Relaxed point defects in LiSi2N3 (Cmc21)

Each is one defect in a periodic cell, named by the atoms that it adds and removes. Nearby atoms may have rearranged, and its site needn't be the most stable one. Unless it was free, the lattice is the bulk crystal's, which may come from another functional.

One Li vacancy (Li39N120Si80, charge -1), loosely relaxed in r2SCAN+rVV10:
239
Lattice="9.1908 5.274 9.5423 -9.1908 5.274 9.5423 9.1908 -10.5479 4.7712" pbc="T T T"
Li 0 -0.798 2.289
N 0 1.201 2.723
N 1.818 -1.902 2.961
N 2.775 0.735 2.959
Si 7.674 -7.061 4.69
Si 3.073 -4.411 4.684
Si 6.121 -4.407 4.686
Si 1.521 -1.774 4.682
Li 4.594 -1.792 4.747
Li 0 0.84 4.748
Si 3.068 0.863 4.679
N 4.595 -3.816 5.066
N 0 -1.19 5.077
N 4.592 1.452 5.067
N 6.417 -5.999 5.342
N 1.813 -3.378 5.343
N 2.78 -0.739 5.344
N 6.411 -0.735 5.345
N -1.818 1.9 5.348
N 1.818 1.9 5.348
N 7.312 -8.61 5.37
Si 7.68 -8.777 7.053
Si 10.702 -8.776 7.053
Si 6.127 -6.14 7.065
Li 9.191 -6.12 7.13
Si 1.523 -3.502 7.071
Li 4.598 -3.481 7.134
Si 7.667 -3.499 7.072
Si 3.072 -0.864 7.068
Si 6.119 -0.862 7.071
Li 0 -0.847 7.138
Li -4.594 1.796 7.134
Si -1.522 1.773 7.07
Si 1.521 1.773 7.07
Li 4.594 1.796 7.134
N 4.6 -6.727 7.45
N 4.594 3.82 7.45
N 9.191 -4.086 7.456
N 4.596 -1.453 7.452
N 0 1.181 7.455
N -4.594 3.82 7.45
N 7.378 -7.172 7.732
N 11.004 -7.171 7.733
N 2.785 -4.536 7.725
N 6.413 -4.536 7.73
N 1.817 -1.9 7.725
N 7.376 -1.897 7.731
N -2.777 0.736 7.729
N 2.777 0.736 7.729
N 6.409 0.738 7.73
N -1.815 3.373 7.73
N 1.815 3.373 7.731
N 7.368 3.375 7.734
Li 4.597 -7.067 9.52
Si 7.671 -7.051 9.452
Si 10.71 -7.051 9.452
Si 3.081 -4.408 9.453
Si 6.126 -4.412 9.455
Li 9.191 -4.435 9.52
Si 12.255 -4.412 9.455
Si -1.527 -1.776 9.454
Si 1.527 -1.776 9.454
Li 4.59 -1.797 9.523
Si 7.668 -1.77 9.458
Si 10.714 -1.77 9.458
Li 0 0.835 9.522
Si -3.066 0.863 9.456
Si 3.066 0.863 9.456
Si 6.109 0.861 9.457
Li 9.191 0.867 9.525
Li -4.603 3.484 9.52
Si -1.521 3.499 9.456
Si 1.521 3.499 9.456
Li 4.602 3.484 9.52
Si 7.672 3.503 9.463
N 9.191 -6.459 9.846
N 4.606 -3.822 9.837
N 0 -1.191 9.832
N 9.191 -1.175 9.838
N -4.587 1.454 9.837
N 4.586 1.453 9.837
N 0 4.092 9.84
N 9.19 3.999 9.867
N 2.781 -6.008 10.114
N 6.416 -6.012 10.115
N 11.966 -6.012 10.115
N 1.846 -3.363 10.108
N 7.382 -3.374 10.116
N 10.999 -3.374 10.116
N -2.776 -0.734 10.116
N 2.776 -0.733 10.116
N 6.403 -0.743 10.116
N -1.81 1.899 10.116
N 1.809 1.898 10.116
N 7.351 1.893 10.117
N 11.03 1.893 10.117
N -6.408 4.535 10.116
N -2.776 4.534 10.116
N 2.775 4.534 10.116
N 6.407 4.535 10.116
Si 3.071 -6.132 11.845
Si 6.119 -6.139 11.84
Si 12.262 -6.139 11.839
Si 15.31 -6.132 11.844
Si 1.52 -3.505 11.837
Si 7.669 -3.501 11.843
Si 10.712 -3.501 11.842
Si -3.066 -0.867 11.845
Si 3.065 -0.867 11.845
Si 6.114 -0.864 11.844
Si 12.267 -0.864 11.844
Si -1.521 1.773 11.844
Si 1.521 1.773 11.844
Si 7.667 1.776 11.834
Si 10.715 1.776 11.834
Si -6.121 4.412 11.839
Si -3.074 4.41 11.842
Si 3.073 4.41 11.842
Si 6.121 4.412 11.839
Li 9.191 -6.118 11.907
Li 4.588 -3.484 11.912
Li 13.793 -3.484 11.911
Li 0 -0.858 11.912
Li 9.191 -0.84 11.906
Li -4.596 1.795 11.906
Li 4.596 1.795 11.905
Li 0 4.434 11.907
N 0 -4.098 12.092
N 9.191 -4.09 12.229
N 4.591 -1.455 12.226
N 13.79 -1.455 12.226
N 0 1.181 12.226
N 9.191 1.182 12.216
N -4.596 3.821 12.226
N 4.595 3.821 12.226
N 0 6.46 12.227
N 2.783 -4.534 12.501
N 6.416 -4.539 12.499
N 11.965 -4.539 12.499
N 15.598 -4.534 12.5
N -1.812 -1.902 12.502
N 1.812 -1.901 12.503
N 7.374 -1.901 12.502
N 11.008 -1.901 12.502
N -2.778 0.739 12.501
N 2.779 0.739 12.501
N 6.412 0.736 12.502
N 11.97 0.736 12.502
N -1.814 3.376 12.501
N 1.814 3.376 12.501
N 7.373 3.372 12.503
N -2.78 6.011 12.5
N 2.779 6.012 12.5
N 6.416 6.009 12.502
Si 3.058 -4.406 14.232
Si 6.12 -4.415 14.225
Si 12.262 -4.414 14.225
Si 15.324 -4.406 14.232
Si 1.517 -1.787 14.233
Si 7.666 -1.774 14.229
Si 10.715 -1.774 14.229
Si 3.07 0.867 14.228
Si 6.118 0.863 14.226
Si -1.522 3.504 14.227
Si 1.522 3.504 14.227
Si 7.669 3.5 14.224
Si -3.076 6.14 14.226
Si 3.075 6.14 14.226
Si 6.123 6.136 14.222
Li 9.191 -4.431 14.295
Li 4.581 -1.804 14.295
Li 13.801 -1.804 14.295
Li 0 0.836 14.293
Li 9.191 0.843 14.284
Li 4.597 3.482 14.29
Li 0 6.126 14.299
N 4.599 -3.833 14.602
N 13.782 -3.833 14.602
N 0 -1.177 14.612
N 9.191 -1.184 14.612
N 4.596 1.458 14.608
N 0 4.098 14.61
N 4.599 6.726 14.609
N 7.377 -3.376 14.887
N 11.004 -3.376 14.887
N 1.879 -3.335 14.913
N 2.773 -0.724 14.884
N 6.408 -0.739 14.886
N 11.972 -0.739 14.887
N -1.815 1.906 14.888
N 1.814 1.906 14.888
N 7.377 1.896 14.885
N 2.779 4.539 14.887
N 6.411 4.535 14.886
N -1.822 7.175 14.888
N 1.821 7.175 14.888
Si 7.667 -3.499 16.614
Si 10.715 -3.499 16.614
Si 3.064 -0.867 16.607
Si 6.115 -0.865 16.612
Si 12.267 -0.865 16.613
Si 1.523 1.775 16.614
Si 7.668 1.772 16.613
Si 3.073 4.413 16.614
Si 6.119 4.41 16.61
Si -1.524 7.054 16.616
Si 1.523 7.054 16.617
Li 4.581 -3.481 16.665
Li 13.801 -3.481 16.665
Li 9.191 -0.841 16.686
Li 4.593 1.793 16.677
Li 0 4.437 16.681
N 4.591 -1.453 16.992
N 9.191 1.184 17.006
N 4.595 3.821 16.995
N 0 6.46 16.993
N 7.373 -1.899 17.274
N 11.009 -1.899 17.274
N 2.778 0.738 17.272
N 6.406 0.737 17.267
N 1.816 3.377 17.274
N 7.374 3.374 17.267
N 2.782 6.013 17.272
N 1.823 8.649 17.276
Si 7.667 -1.771 19.003
Si 10.714 -1.771 19.003
Si 6.11 0.866 18.995
Si 3.082 6.135 19
Si 1.518 8.776 19.005
Li 4.593 -1.794 19.062
Li 9.191 0.851 19.115
Li 4.6 3.477 19.066
N 9.191 -1.192 19.383
N 4.585 1.452 19.379
N 7.345 1.911 19.65
N 6.409 -0.734 19.656
N 2.787 4.531 19.659
Si 7.671 1.769 21.379
Li 9.192 -0.812 21.512
